Relaxed crystal structures

LaMgGeSi (I41/amd), relaxed in r2SCAN:
{"group": "I4_1/amd", "origin": 2, "cell": {"a": 4.351, "c": 37.304}, "sites": [["La", "8e", 0, 0.25, 0.2978], ["Mg", "8e", 0, 0.25, 0.125], ["Ge", "8e", 0, 0.25, 0.8274], ["Si", "8e", 0, 0.25, 0.7635]]}
